Relaxed structures from a DFT study of Si on Al's site next to interstitial H in Al2O3 (R-3c)

They can include metastable forms, forms that only their symmetry keeps from distorting, and reference structures, such as a clean host or a free molecule. Many lattices were held, and may come from another functional. Learned potentials proposed many of the starting structures, and made any amorphous part.

A supercell with the defect (75 Al, 1 H, 114 O and 1 Si atoms, charge +1, net moment 1 μB), relaxed in HSE06:
191
Lattice="4.7596 10.9917 -4.3321 7.1393 -9.6178 -4.3321 -11.8989 -1.374 -4.3321" pbc="T T T"
Al -0.001 0 -11.068
Al 0.004 -2.748 -10.587
Al -2.382 1.367 -10.586
Al 2.376 1.379 -10.587
O -0.924 -4.119 -9.755
O -3.105 -2.859 -9.754
O -0.728 -1.263 -9.75
O 4.027 -1.261 -9.755
O 1.457 0.001 -9.752
O -0.73 1.261 -9.751
O 4.028 1.259 -9.754
O -3.105 2.857 -9.754
O -0.922 4.117 -9.754
O -3.11 -5.386 -9.75
O 1.652 -2.859 -9.748
O -3.3 -0.002 -9.745
O 6.218 -0.003 -9.75
O 1.649 2.86 -9.748
O -3.105 5.38 -9.742
Al -4.754 -5.502 -8.905
Al -0.001 -5.496 -8.907
Al -2.379 -1.376 -8.906
Al 2.379 -1.374 -8.911
Al 7.14 -1.373 -8.905
Al -4.758 2.747 -8.905
Al -0.001 2.748 -8.907
Al 4.757 2.746 -8.906
Al -2.381 6.869 -8.905
Al -4.74 -8.231 -8.403
Al -2.382 -4.123 -8.426
Al 2.38 -4.124 -8.422
Al -4.755 0.002 -8.421
Al -0.001 0.001 -8.424
Al 4.76 -0.003 -8.426
Al 9.497 0.01 -8.403
Al -2.378 4.123 -8.424
Al 2.379 4.125 -8.422
Al -4.758 8.218 -8.402
O -3.844 -9.618 -7.589
O -6.399 -8.373 -7.606
O -1.658 -8.357 -7.582
O -4.023 -6.755 -7.581
O 0.727 -6.76 -7.581
O -6.21 -5.508 -7.587
O -1.458 -5.495 -7.583
O 3.305 -5.499 -7.579
O -4.032 -4.233 -7.583
O 0.727 -4.238 -7.585
O 5.493 -4.24 -7.578
O -6.418 -2.636 -7.579
O -1.653 -2.636 -7.582
O 3.109 -2.637 -7.581
O 7.873 -2.633 -7.588
O -3.836 -1.373 -7.578
O 0.92 -1.375 -7.579
O 5.686 -1.378 -7.588
O 10.449 -1.357 -7.604
O -6.405 -0.108 -7.58
O -1.649 -0.112 -7.575
O 3.106 -0.112 -7.583
O 7.861 -0.11 -7.579
O -4.028 1.485 -7.578
O 0.726 1.49 -7.583
O 5.483 1.485 -7.581
O 10.25 1.481 -7.587
O -6.217 2.749 -7.582
O -1.457 2.749 -7.58
O 8.065 2.74 -7.582
O 3.299 2.751 -7.579
O -4.029 4.007 -7.582
O 0.729 4.012 -7.579
O 5.487 4.009 -7.581
O -6.409 5.613 -7.584
O -1.649 5.609 -7.582
O 3.109 5.613 -7.58
O -3.836 6.861 -7.58
O 0.922 6.876 -7.579
O -6.408 8.137 -7.588
O -1.658 8.134 -7.588
O -4.051 9.727 -7.605
Al -0.004 -2.757 -6.751
Al -7.136 -6.879 -6.744
Al -2.375 -6.866 -6.735
Al 2.376 -6.873 -6.739
Al 4.766 -2.751 -6.746
Al -4.762 -2.748 -6.741
Al 9.523 -2.742 -6.745
Al -7.139 1.378 -6.739
Al -2.381 1.377 -6.743
Al 2.379 1.38 -6.75
Al 7.132 1.374 -6.734
Al -4.758 5.488 -6.735
Al 0 5.499 -6.741
Al 4.762 5.497 -6.74
Al -2.387 9.617 -6.745
Al 2.371 -9.619 -6.256
Al -4.761 -5.495 -6.257
Al -0.001 -5.499 -6.258
Al 4.752 -5.499 -6.257
Al -7.134 -1.361 -6.251
Al -2.386 -1.376 -6.261
Al 2.384 -1.378 -6.272
Al 7.139 -1.377 -6.257
Al -4.761 2.747 -6.257
Al -9.515 2.754 -6.258
Al 0 2.758 -6.262
Al 4.759 2.751 -6.257
Al -2.377 6.869 -6.257
Al 2.384 6.866 -6.259
Al 7.146 6.859 -6.25
O 4.033 -9.739 -5.415
O 1.651 -8.136 -5.413
O -0.924 -6.87 -5.415
O 3.846 -6.883 -5.418
O -3.113 -5.609 -5.413
O 1.652 -5.616 -5.415
O 6.408 -5.645 -5.409
O -5.496 -4.008 -5.419
O -0.74 -4.012 -5.415
O 4.031 -4.012 -5.414
O 1.437 -2.776 -5.426
O 6.225 -2.76 -5.418
O -8.091 -2.727 -5.409
O -3.306 -2.747 -5.415
O -5.489 -1.484 -5.414
O -0.731 -1.486 -5.405
O 4.066 -1.482 -5.437
O -7.879 0.114 -5.41
O -3.095 0.11 -5.396
O 1.627 0.14 -5.433
O 6.416 0.111 -5.413
O -10.453 1.372 -5.418
O -5.683 1.372 -5.414
O -0.925 1.382 -5.407
O 3.833 1.373 -5.412
O -7.869 2.637 -5.416
O -3.108 2.637 -5.412
O 1.642 2.636 -5.397
O 6.411 2.636 -5.415
O -5.487 4.233 -5.416
O -0.729 4.237 -5.414
O 4.03 4.239 -5.415
O -3.301 5.497 -5.413
O 1.459 5.5 -5.415
O 6.217 5.497 -5.414
O -0.725 6.762 -5.418
O 4.036 6.774 -5.419
O 1.679 8.37 -5.41
O 6.416 8.365 -5.416
Al 4.756 -8.257 -4.571
Al -2.392 -4.125 -4.576
Al 2.382 -4.14 -4.57
Al -9.529 0.008 -4.572
Al -4.761 0.002 -4.572
Al -0.013 0.008 -4.621
Al 4.774 0.006 -4.572
Al -2.379 4.128 -4.575
Al 2.382 4.13 -4.573
Al 4.77 8.248 -4.571
H 2.369 -1.382 -4.313
Al 2.378 -6.881 -4.09
Al -0.023 -2.765 -4.098
Al 4.775 -2.758 -4.096
Al -4.765 -2.747 -4.094
Al -7.143 1.375 -4.09
Al -2.389 1.392 -4.093
Al 2.391 1.385 -4.097
Al 0.002 5.499 -4.095
Al 4.763 5.498 -4.091
O -6.22 -0.001 -3.25
O 3.109 5.389 -3.253
O 3.109 -5.399 -3.25
O 0.925 -4.112 -3.247
O -1.656 -2.851 -3.245
O 3.137 -2.897 -3.219
O -4.032 -1.261 -3.249
O 0.658 -1.225 -3.179
O -1.423 0.011 -3.204
O 3.309 0.04 -3.217
O 0.705 1.218 -3.208
O -4.028 1.258 -3.245
O -1.645 2.854 -3.245
O 3.102 2.863 -3.245
O 0.922 4.121 -3.249
Al -2.402 -1.382 -2.404
Al 2.396 -1.384 -2.403
Al 0 2.767 -2.406
Si -0.009 -0.002 -1.974
O -0.858 -1.298 -1.128
O 1.546 -0.084 -1.138
O -0.705 1.383 -1.138
